Relaxed structures from a DFT study of ZnEt2 adsorbed on hydroxylated wurtzite ZnO(0001), with 5.6 bridging OH per nm²

They can include metastable forms and reference structures, such as a clean host or a free molecule. Learned potentials proposed many of the starting structures, and made any amorphous part.

A slab (C4H22O54Zn49), relaxed in r2SCAN+rVV10 with the first 54 atoms held:
129
Lattice="11.174 0 0 -5.587 9.677 0 0 0 36" pbc="T T F"
H 0.863 1.576 5
H 6.45 1.576 5
H 0.863 4.802 5
H 6.45 4.801 5
H 0.863 8.027 5
H 6.45 8.027 5
O 0.86 1.577 5.964
O 6.447 1.577 5.964
O 3.672 3.197 5.997
O 9.259 3.197 5.997
O 0.86 4.803 5.964
O 6.447 4.803 5.964
O -1.915 6.423 5.997
O 3.672 6.423 5.997
O 0.86 8.028 5.964
O 6.447 8.029 5.964
O -1.915 9.648 5.997
O 3.672 9.649 5.997
Zn 4.475 1.585 6.592
Zn 10.062 1.585 6.592
Zn 1.898 3.19 6.626
Zn 7.486 3.19 6.626
Zn -1.112 4.81 6.592
Zn 4.475 4.81 6.592
Zn -3.688 6.416 6.626
Zn 1.899 6.416 6.626
Zn -1.112 8.036 6.592
Zn 4.475 8.036 6.592
Zn -3.688 9.642 6.626
Zn 1.898 9.642 6.626
O 4.606 1.587 8.586
O 10.193 1.587 8.586
O 1.752 3.179 8.559
O 7.339 3.179 8.559
O -0.981 4.812 8.586
O 4.606 4.812 8.586
O 1.752 6.405 8.559
O 7.339 6.405 8.559
O -0.981 8.038 8.586
O 4.606 8.038 8.586
O -3.836 9.63 8.559
O 1.752 9.63 8.559
Zn 3.638 3.2 9.166
Zn 9.225 3.2 9.166
Zn -1.949 6.425 9.166
Zn 3.638 6.425 9.166
Zn -1.949 9.651 9.166
Zn 3.638 9.651 9.166
Zn 0.864 1.565 9.272
Zn 6.451 1.565 9.272
Zn 0.864 4.791 9.272
Zn 6.451 4.79 9.272
Zn 0.864 8.016 9.272
Zn 6.451 8.016 9.272
O 3.622 0.005 11.134
O 9.197 3.219 11.136
O 3.651 6.385 11.13
O -1.983 6.453 11.122
O 0.837 1.625 11.188
O 3.619 3.172 11.172
O 0.831 4.787 11.206
O 6.473 4.805 11.237
O 0.899 8.018 11.218
O 6.457 8.04 11.208
O 3.62 9.597 11.156
O 6.453 1.54 11.262
Zn 10.125 1.577 11.704
Zn -1.018 8.053 11.698
Zn 1.764 0.011 11.805
Zn 4.57 4.783 11.792
Zn -1.053 4.851 11.778
Zn 1.816 6.367 11.828
Zn 4.58 7.983 11.801
Zn 4.557 1.578 11.853
Zn 1.772 3.202 11.914
Zn 7.383 3.173 11.866
Zn 7.388 6.449 11.903
Zn 1.813 9.608 11.932
O 10.02 1.569 13.632
O -0.958 8.145 13.625
O 1.715 0.167 13.729
O 4.634 4.724 13.749
O -1.163 4.954 13.714
O 1.835 6.291 13.766
O 4.636 7.888 13.752
O 4.576 1.534 13.861
O 7.397 3.147 13.875
O 1.716 3.232 13.875
O 7.367 6.492 13.874
O 1.844 9.531 13.983
Zn -1.863 3.247 14.324
Zn 6.476 4.845 14.321
Zn 0.83 7.851 14.325
Zn 3.806 9.545 14.341
Zn -2.039 9.607 14.326
Zn 3.569 3.172 14.431
Zn 6.449 1.503 14.489
Zn 0.633 1.654 14.53
Zn 3.682 6.325 14.475
Zn -1.893 6.638 14.539
Zn 0.659 4.83 14.557
Zn -4.679 8.212 14.551
O -0.311 3.225 15.681
O -0.054 6.537 15.697
O -2.789 8.24 15.687
O 5.397 9.647 15.683
Zn 5.866 3.249 16.323
O 3.957 3.349 16.349
H 6.889 5.857 16.268
H 6.22 0.31 16.371
H 8.687 1.217 16.371
O 3.676 6.014 16.366
H 3.754 4.313 16.5
H -0.405 3.189 16.637
H -2.733 8.348 16.64
H 5.287 9.584 16.635
C 6.523 1.307 16.724
H 8.061 4.63 16.699
C 6.991 4.873 16.743
H -0.06 6.609 16.655
H 2.915 6.411 16.797
C 7.977 1.278 17.203
H 5.848 1.426 17.589
H 8.232 2.194 17.745
H 8.19 0.434 17.869
C 6.535 5.063 18.206
H 5.491 5.38 18.234
H 7.132 5.827 18.718
H 6.625 4.146 18.798

A slab (C4H22O54Zn49), relaxed in r2SCAN+rVV10 with the first 54 atoms held:
129
Lattice="11.174 0 0 -5.587 9.677 0 0 0 36" pbc="T T F"
H 0.863 1.576 5
H 6.45 1.576 5
H 0.863 4.802 5
H 6.45 4.801 5
H 0.863 8.027 5
H 6.45 8.027 5
O 0.86 1.577 5.964
O 6.447 1.577 5.964
O 3.672 3.197 5.997
O 9.259 3.197 5.997
O 0.86 4.803 5.964
O 6.447 4.803 5.964
O -1.915 6.423 5.997
O 3.672 6.423 5.997
O 0.86 8.028 5.964
O 6.447 8.029 5.964
O -1.915 9.648 5.997
O 3.672 9.649 5.997
Zn 4.475 1.585 6.592
Zn 10.062 1.585 6.592
Zn 1.898 3.19 6.626
Zn 7.486 3.19 6.626
Zn -1.112 4.81 6.592
Zn 4.475 4.81 6.592
Zn -3.688 6.416 6.626
Zn 1.899 6.416 6.626
Zn -1.112 8.036 6.592
Zn 4.475 8.036 6.592
Zn -3.688 9.642 6.626
Zn 1.898 9.642 6.626
O 4.606 1.587 8.586
O 10.193 1.587 8.586
O 1.752 3.179 8.559
O 7.339 3.179 8.559
O -0.981 4.812 8.586
O 4.606 4.812 8.586
O 1.752 6.405 8.559
O 7.339 6.405 8.559
O -0.981 8.038 8.586
O 4.606 8.038 8.586
O -3.836 9.63 8.559
O 1.752 9.63 8.559
Zn 3.638 3.2 9.166
Zn 9.225 3.2 9.166
Zn -1.949 6.425 9.166
Zn 3.638 6.425 9.166
Zn -1.949 9.651 9.166
Zn 3.638 9.651 9.166
Zn 0.864 1.565 9.272
Zn 6.451 1.565 9.272
Zn 0.864 4.791 9.272
Zn 6.451 4.79 9.272
Zn 0.864 8.016 9.272
Zn 6.451 8.016 9.272
O 3.572 0.005 11.147
O 3.609 3.22 11.121
O 9.229 3.175 11.126
O -1.968 6.396 11.143
O 3.618 6.439 11.133
O 3.592 9.59 11.145
O 0.893 1.579 11.225
O 6.432 1.561 11.224
O 0.886 4.809 11.203
O 6.492 4.775 11.223
O 0.828 8.083 11.197
O 6.46 8.015 11.273
Zn 10.15 1.532 11.687
Zn 4.571 4.816 11.703
Zn -1.063 8.056 11.707
Zn 4.534 1.616 11.777
Zn -0.999 4.786 11.751
Zn 1.76 6.465 11.807
Zn 4.554 8.018 11.836
Zn 7.409 3.136 11.867
Zn 1.806 3.209 11.909
Zn 7.395 6.385 11.908
Zn 1.776 9.646 11.951
Zn -3.815 9.651 11.952
O 10.158 1.427 13.604
O 4.644 4.892 13.63
O -1.186 8.078 13.636
O 4.443 1.718 13.713
O -0.936 4.74 13.695
O 1.699 6.613 13.736
O 7.5 3.062 13.841
O 4.569 7.935 13.827
O 1.792 3.256 13.873
O 7.436 6.291 13.938
O 1.75 9.665 13.926
O -3.865 9.667 14.005
Zn 9.383 3.098 14.315
Zn 6.43 4.615 14.344
Zn 3.537 6.35 14.313
Zn -1.797 6.365 14.322
Zn 3.668 0.056 14.378
Zn 0.731 1.725 14.422
Zn 3.636 9.583 14.435
Zn 3.693 3.391 14.538
Zn 0.907 4.967 14.536
Zn 6.431 7.914 14.468
Zn 0.608 8.103 14.527
Zn 6.248 1.58 14.572
O 5.537 3.284 15.693
O 2.791 5.001 15.692
O -0.24 6.429 15.691
O -0.329 9.675 15.698
O -0.529 2.7 15.838
H 5.726 6.441 16.042
O 9.96 0.09 16.267
H 9.982 1.058 16.397
H 2.315 1.618 16.504
H -0.245 3.384 16.452
H 2.88 5.116 16.642
H -0.337 6.517 16.643
C 6.277 7.198 16.619
Zn -4.919 9.307 16.571
H 5.146 0.024 16.652
H 5.561 3.36 16.651
H -3.885 6.8 16.75
C 1.998 0.908 17.285
H 2.909 0.352 17.541
H 4.528 7.599 17.879
C 5.563 7.267 17.989
H 0.591 2.241 18.286
C 1.514 1.7 18.505
H 5.558 6.289 18.482
H 6.05 7.959 18.687
H 2.252 2.433 18.853
H 1.298 1.039 19.348

A slab (C4H22O54Zn49), relaxed in r2SCAN+rVV10 with the first 54 atoms held:
129
Lattice="11.174 0 0 -5.587 9.677 0 0 0 36" pbc="T T F"
H 0.863 1.576 5
H 6.45 1.576 5
H 0.863 4.802 5
H 6.45 4.801 5
H 0.863 8.027 5
H 6.45 8.027 5
O 0.86 1.577 5.964
O 6.447 1.577 5.964
O 3.672 3.197 5.997
O 9.259 3.197 5.997
O 0.86 4.803 5.964
O 6.447 4.803 5.964
O -1.915 6.423 5.997
O 3.672 6.423 5.997
O 0.86 8.028 5.964
O 6.447 8.029 5.964
O -1.915 9.648 5.997
O 3.672 9.649 5.997
Zn 4.475 1.585 6.592
Zn 10.062 1.585 6.592
Zn 1.898 3.19 6.626
Zn 7.486 3.19 6.626
Zn -1.112 4.81 6.592
Zn 4.475 4.81 6.592
Zn -3.688 6.416 6.626
Zn 1.899 6.416 6.626
Zn -1.112 8.036 6.592
Zn 4.475 8.036 6.592
Zn -3.688 9.642 6.626
Zn 1.898 9.642 6.626
O 4.606 1.587 8.586
O 10.193 1.587 8.586
O 1.752 3.179 8.559
O 7.339 3.179 8.559
O -0.981 4.812 8.586
O 4.606 4.812 8.586
O 1.752 6.405 8.559
O 7.339 6.405 8.559
O -0.981 8.038 8.586
O 4.606 8.038 8.586
O -3.836 9.63 8.559
O 1.752 9.63 8.559
Zn 3.638 3.2 9.166
Zn 9.225 3.2 9.166
Zn -1.949 6.425 9.166
Zn 3.638 6.425 9.166
Zn -1.949 9.651 9.166
Zn 3.638 9.651 9.166
Zn 0.864 1.565 9.272
Zn 6.451 1.565 9.272
Zn 0.864 4.791 9.272
Zn 6.451 4.79 9.272
Zn 0.864 8.016 9.272
Zn 6.451 8.016 9.272
O 3.603 3.156 11.146
O 9.197 3.223 11.124
O 3.581 6.405 11.134
O -1.984 6.474 11.134
O -1.952 9.601 11.136
O 3.589 9.673 11.137
O 0.872 1.562 11.229
O 6.467 1.606 11.237
O 0.899 4.771 11.232
O 6.452 4.809 11.212
O 0.907 8.025 11.242
O 6.414 8.008 11.198
Zn 4.561 1.542 11.733
Zn 10.132 1.605 11.716
Zn 4.548 4.797 11.701
Zn -1.026 4.851 11.672
Zn 4.518 8.035 11.708
Zn -0.977 8.025 11.83
Zn -3.791 9.59 11.834
Zn 1.798 3.157 11.927
Zn 7.393 3.229 11.91
Zn 7.362 6.425 11.898
Zn 1.778 9.658 11.945
Zn 1.778 6.398 11.96
O 4.504 4.752 13.635
O -1.02 4.945 13.588
O 4.425 8.054 13.64
O 4.548 1.46 13.686
O 10.126 1.69 13.666
O -0.875 8.026 13.79
O -3.814 9.515 13.785
O 7.378 0.119 13.934
O 7.448 3.331 13.903
O 7.318 6.453 13.853
O 1.812 3.051 13.98
O 1.78 6.289 13.958
Zn 9.283 0.04 14.343
Zn 3.748 3.115 14.336
Zn 3.688 6.39 14.35
Zn 0.76 1.402 14.355
Zn 6.372 1.74 14.396
Zn -1.826 3.342 14.359
Zn 0.739 4.69 14.426
Zn -1.965 6.481 14.351
Zn -1.943 9.555 14.395
Zn 6.275 4.866 14.545
Zn 6.221 8.006 14.526
Zn 0.869 8.035 14.727
O 10.929 0.047 15.645
O 5.367 3.084 15.671
O 5.285 6.404 15.673
O -0.496 3.851 15.852
O -1.801 6.331 16.295
O -2.054 9.28 16.327
H -0.196 3.227 16.52
H -1.341 5.493 16.476
H 10.886 0.037 16.606
H 7.749 0.568 16.64
H 5.346 2.999 16.628
H 5.206 6.401 16.63
H 2.579 7.777 16.6
C 1.542 8.149 16.606
H 3.463 0.402 16.855
H 6.096 0.308 17.18
C 1.517 9.558 17.205
H 1.011 7.452 17.267
Zn -1.512 7.763 17.492
H 1.855 9.594 18.248
H 4.647 0.713 19.052
C -1.162 8.236 19.351
H 3.011 0.224 19.481
H -0.105 8.057 19.567
C 4.069 0.015 19.666
H -1.718 7.566 20.014
H 4.266 0.28 20.71

A slab (C4H22O54Zn49), relaxed in r2SCAN+rVV10 with the first 54 atoms held:
129
Lattice="11.174 0 0 -5.587 9.677 0 0 0 36" pbc="T T F"
H 0.863 1.576 5
H 6.45 1.576 5
H 0.863 4.802 5
H 6.45 4.801 5
H 0.863 8.027 5
H 6.45 8.027 5
O 0.86 1.577 5.964
O 6.447 1.577 5.964
O 3.672 3.197 5.997
O 9.259 3.197 5.997
O 0.86 4.803 5.964
O 6.447 4.803 5.964
O -1.915 6.423 5.997
O 3.672 6.423 5.997
O 0.86 8.028 5.964
O 6.447 8.029 5.964
O -1.915 9.648 5.997
O 3.672 9.649 5.997
Zn 4.475 1.585 6.592
Zn 10.062 1.585 6.592
Zn 1.898 3.19 6.626
Zn 7.486 3.19 6.626
Zn -1.112 4.81 6.592
Zn 4.475 4.81 6.592
Zn -3.688 6.416 6.626
Zn 1.899 6.416 6.626
Zn -1.112 8.036 6.592
Zn 4.475 8.036 6.592
Zn -3.688 9.642 6.626
Zn 1.898 9.642 6.626
O 4.606 1.587 8.586
O 10.193 1.587 8.586
O 1.752 3.179 8.559
O 7.339 3.179 8.559
O -0.981 4.812 8.586
O 4.606 4.812 8.586
O 1.752 6.405 8.559
O 7.339 6.405 8.559
O -0.981 8.038 8.586
O 4.606 8.038 8.586
O -3.836 9.63 8.559
O 1.752 9.63 8.559
Zn 3.638 3.2 9.166
Zn 9.225 3.2 9.166
Zn -1.949 6.425 9.166
Zn 3.638 6.425 9.166
Zn -1.949 9.651 9.166
Zn 3.638 9.651 9.166
Zn 0.864 1.565 9.272
Zn 6.451 1.565 9.272
Zn 0.864 4.791 9.272
Zn 6.451 4.79 9.272
Zn 0.864 8.016 9.272
Zn 6.451 8.016 9.272
O 9.192 0.023 11.134
O 9.223 3.147 11.135
O 3.585 3.222 11.14
O -1.986 6.381 11.144
O 3.611 6.446 11.125
O -2.003 9.63 11.132
O 0.909 1.576 11.242
O 6.413 1.558 11.198
O 0.883 4.828 11.239
O 6.459 4.785 11.23
O 0.865 8.032 11.212
O 6.484 7.993 11.229
Zn 4.517 1.585 11.708
Zn -1.026 4.768 11.727
Zn 4.545 4.828 11.72
Zn -1.04 8.02 11.7
Zn 4.561 8.075 11.671
Zn 10.2 1.573 11.83
Zn 7.385 3.137 11.836
Zn 7.383 6.381 11.93
Zn 1.807 6.454 11.909
Zn -3.809 9.621 11.949
Zn 1.774 9.65 11.894
Zn 1.778 3.205 11.958
O 4.424 1.603 13.64
O -1.081 7.97 13.633
O 4.566 8.169 13.587
O -1.038 4.69 13.678
O 4.539 4.91 13.671
O 7.318 0 13.848
O -0.866 1.573 13.791
O 7.369 3.057 13.787
O 1.86 6.554 13.904
O -3.803 9.501 13.935
O 1.785 3.335 13.959
O 7.395 6.272 13.983
Zn 9.208 0.031 14.342
Zn -1.844 6.339 14.34
Zn -1.898 9.611 14.34
Zn 9.24 3.106 14.394
Zn 3.695 3.262 14.353
Zn 6.352 4.62 14.36
Zn 0.781 4.965 14.39
Zn 3.763 6.564 14.359
Zn 6.326 7.915 14.431
Zn 6.221 1.551 14.524
Zn 0.689 8.09 14.54
Zn 0.873 1.563 14.737
O 5.354 3.268 15.646
O -0.227 6.294 15.677
O -0.3 9.626 15.666
O 5.082 7.085 15.854
O 9.177 2.882 16.333
O 3.78 9.584 16.291
H 2.601 2.035 16.528
H 5.387 6.467 16.524
H 4.221 8.738 16.477
C 1.619 1.539 16.595
H 5.337 3.257 16.607
H -0.254 6.24 16.637
H -3.138 9.189 16.61
H -0.399 9.626 16.622
H -1.858 3.694 16.828
C 1.808 0.157 17.227
H 1.041 2.179 17.272
H -4.728 9.3 17.337
Zn 9.743 1.345 17.46
H 2.268 0.2 18.222
H -0.015 3.738 18.787
C -0.915 1.807 19.282
H -1.699 3.848 19.292
H 0.023 1.3 19.527
C -0.758 3.319 19.474
H 9.518 1.419 19.988
H -0.438 3.586 20.487

A slab (C4H22O54Zn49), relaxed in r2SCAN+rVV10 with the first 54 atoms held:
129
Lattice="11.174 0 0 -5.587 9.677 0 0 0 36" pbc="T T F"
H 0.863 1.576 5
H 6.45 1.576 5
H 0.863 4.802 5
H 6.45 4.801 5
H 0.863 8.027 5
H 6.45 8.027 5
O 0.86 1.577 5.964
O 6.447 1.577 5.964
O 3.672 3.197 5.997
O 9.259 3.197 5.997
O 0.86 4.803 5.964
O 6.447 4.803 5.964
O -1.915 6.423 5.997
O 3.672 6.423 5.997
O 0.86 8.028 5.964
O 6.447 8.029 5.964
O -1.915 9.648 5.997
O 3.672 9.649 5.997
Zn 4.475 1.585 6.592
Zn 10.062 1.585 6.592
Zn 1.898 3.19 6.626
Zn 7.486 3.19 6.626
Zn -1.112 4.81 6.592
Zn 4.475 4.81 6.592
Zn -3.688 6.416 6.626
Zn 1.899 6.416 6.626
Zn -1.112 8.036 6.592
Zn 4.475 8.036 6.592
Zn -3.688 9.642 6.626
Zn 1.898 9.642 6.626
O 4.606 1.587 8.586
O 10.193 1.587 8.586
O 1.752 3.179 8.559
O 7.339 3.179 8.559
O -0.981 4.812 8.586
O 4.606 4.812 8.586
O 1.752 6.405 8.559
O 7.339 6.405 8.559
O -0.981 8.038 8.586
O 4.606 8.038 8.586
O -3.836 9.63 8.559
O 1.752 9.63 8.559
Zn 3.638 3.2 9.166
Zn 9.225 3.2 9.166
Zn -1.949 6.425 9.166
Zn 3.638 6.425 9.166
Zn -1.949 9.651 9.166
Zn 3.638 9.651 9.166
Zn 0.864 1.565 9.272
Zn 6.451 1.565 9.272
Zn 0.864 4.791 9.272
Zn 6.451 4.79 9.272
Zn 0.864 8.016 9.272
Zn 6.451 8.016 9.272
O 3.603 3.156 11.146
O 9.197 3.223 11.124
O 3.58 6.405 11.134
O -1.985 6.474 11.134
O -1.953 9.601 11.135
O 3.588 9.673 11.137
O 0.871 1.563 11.229
O 6.467 1.606 11.237
O 0.898 4.772 11.232
O 6.451 4.808 11.212
O 0.906 8.025 11.242
O 6.413 8.008 11.198
Zn 4.561 1.542 11.732
Zn 10.131 1.605 11.716
Zn 4.547 4.796 11.701
Zn -1.026 4.85 11.671
Zn 4.517 8.035 11.708
Zn -0.978 8.025 11.829
Zn -3.792 9.59 11.832
Zn 1.797 3.157 11.927
Zn 7.392 3.229 11.91
Zn 7.361 6.425 11.898
Zn 1.778 9.658 11.946
Zn 1.778 6.399 11.96
O 4.503 4.751 13.635
O -1.021 4.945 13.588
O 4.424 8.053 13.639
O 4.548 1.46 13.685
O 10.124 1.69 13.666
O -0.876 8.026 13.789
O -3.816 9.515 13.783
O 7.377 0.118 13.936
O 7.447 3.331 13.903
O 7.317 6.453 13.852
O 1.812 3.051 13.98
O 1.779 6.29 13.959
Zn 9.282 0.04 14.344
Zn 3.747 3.115 14.336
Zn 3.687 6.39 14.35
Zn 0.759 1.402 14.353
Zn 6.371 1.739 14.398
Zn -1.827 3.342 14.36
Zn 0.738 4.691 14.426
Zn -1.966 6.481 14.35
Zn -1.944 9.555 14.394
Zn 6.275 4.866 14.544
Zn 6.22 8.006 14.524
Zn 0.867 8.035 14.728
O 10.928 0.046 15.645
O 5.366 3.082 15.673
O 5.285 6.404 15.672
O -0.497 3.85 15.852
O -1.805 6.329 16.295
O -2.062 9.279 16.325
H -0.196 3.226 16.518
H -1.344 5.492 16.476
H 10.886 0.034 16.605
H 7.744 0.565 16.647
H 5.346 2.997 16.63
H 5.206 6.401 16.63
H 2.563 7.771 16.614
C 1.528 8.149 16.611
H 3.452 0.401 16.853
H 6.087 0.313 17.178
C 1.506 9.559 17.209
H 0.988 7.455 17.269
Zn -1.527 7.762 17.493
H 1.839 9.594 18.253
H 4.596 0.722 19.047
C -1.201 8.245 19.353
H 2.957 0.222 19.456
H -0.144 8.077 19.583
C 4.014 0.023 19.657
H -1.759 7.574 20.014
H 4.195 0.295 20.703

A slab (C4H22O54Zn49), relaxed in r2SCAN+rVV10 with the first 54 atoms held:
129
Lattice="11.174 0 0 -5.587 9.677 0 0 0 36" pbc="T T F"
H 0.863 1.576 5
H 6.45 1.576 5
H 0.863 4.802 5
H 6.45 4.801 5
H 0.863 8.027 5
H 6.45 8.027 5
O 0.86 1.577 5.964
O 6.447 1.577 5.964
O 3.672 3.197 5.997
O 9.259 3.197 5.997
O 0.86 4.803 5.964
O 6.447 4.803 5.964
O -1.915 6.423 5.997
O 3.672 6.423 5.997
O 0.86 8.028 5.964
O 6.447 8.029 5.964
O -1.915 9.648 5.997
O 3.672 9.649 5.997
Zn 4.475 1.585 6.592
Zn 10.062 1.585 6.592
Zn 1.898 3.19 6.626
Zn 7.486 3.19 6.626
Zn -1.112 4.81 6.592
Zn 4.475 4.81 6.592
Zn -3.688 6.416 6.626
Zn 1.899 6.416 6.626
Zn -1.112 8.036 6.592
Zn 4.475 8.036 6.592
Zn -3.688 9.642 6.626
Zn 1.898 9.642 6.626
O 4.606 1.587 8.586
O 10.193 1.587 8.586
O 1.752 3.179 8.559
O 7.339 3.179 8.559
O -0.981 4.812 8.586
O 4.606 4.812 8.586
O 1.752 6.405 8.559
O 7.339 6.405 8.559
O -0.981 8.038 8.586
O 4.606 8.038 8.586
O -3.836 9.63 8.559
O 1.752 9.63 8.559
Zn 3.638 3.2 9.166
Zn 9.225 3.2 9.166
Zn -1.949 6.425 9.166
Zn 3.638 6.425 9.166
Zn -1.949 9.651 9.166
Zn 3.638 9.651 9.166
Zn 0.864 1.565 9.272
Zn 6.451 1.565 9.272
Zn 0.864 4.791 9.272
Zn 6.451 4.79 9.272
Zn 0.864 8.016 9.272
Zn 6.451 8.016 9.272
O 9.19 0.023 11.134
O 3.589 3.223 11.137
O 9.221 3.15 11.137
O -1.984 6.381 11.146
O 3.611 6.448 11.123
O -2.007 9.632 11.133
O 0.906 1.574 11.242
O 6.414 1.56 11.198
O 0.88 4.831 11.238
O 6.46 4.787 11.23
O 0.864 8.034 11.211
O 6.486 7.998 11.232
Zn 4.518 1.584 11.708
Zn -1.026 4.768 11.735
Zn 4.545 4.831 11.716
Zn -1.04 8.023 11.701
Zn 4.562 8.076 11.671
Zn 10.196 1.573 11.829
Zn 7.384 3.139 11.838
Zn 1.778 3.206 11.946
Zn 7.384 6.383 11.928
Zn 1.807 6.455 11.908
Zn 1.773 9.651 11.895
Zn -3.809 9.624 11.961
O 4.425 1.604 13.639
O -1.085 7.98 13.634
O 4.568 8.17 13.586
O -1.039 4.687 13.689
O 4.54 4.916 13.666
O 7.314 0.002 13.848
O -0.876 1.573 13.788
O 7.364 3.064 13.791
O 1.791 3.345 13.935
O 1.862 6.558 13.9
O 7.399 6.278 13.981
O -3.809 9.517 13.96
Zn 9.205 0.027 14.348
Zn 3.697 3.267 14.343
Zn -1.84 6.344 14.335
Zn 9.235 3.101 14.397
Zn 6.348 4.629 14.357
Zn 0.786 4.968 14.394
Zn 3.762 6.568 14.36
Zn 6.325 7.918 14.428
Zn -1.9 9.618 14.35
Zn 6.221 1.554 14.526
Zn 0.688 8.092 14.544
Zn 0.867 1.587 14.728
O 5.345 3.272 15.646
O -0.218 6.316 15.669
O -0.303 9.632 15.673
O 5.09 7.076 15.85
O 9.15 2.837 16.34
O 3.76 9.559 16.29
H 5.386 6.458 16.525
H 4.223 8.724 16.474
H 2.555 1.284 16.611
C 1.533 1.697 16.609
H 5.298 3.264 16.606
H 2.211 3.774 16.614
H -0.23 6.248 16.628
H -0.379 9.633 16.631
H -2.058 3.649 16.852
C 1.565 3.108 17.201
H 0.569 3.564 17.205
H 0.974 1.026 17.274
Zn 9.686 1.324 17.486
H 1.934 3.137 18.234
H 0.676 0.125 19.434
C 10.153 1.5 19.372
H -0.423 2.409 19.498
H 9.232 1.67 19.941
H 4.733 9.055 19.867
C 10.903 0.298 19.954
H -0.033 0.43 21.015
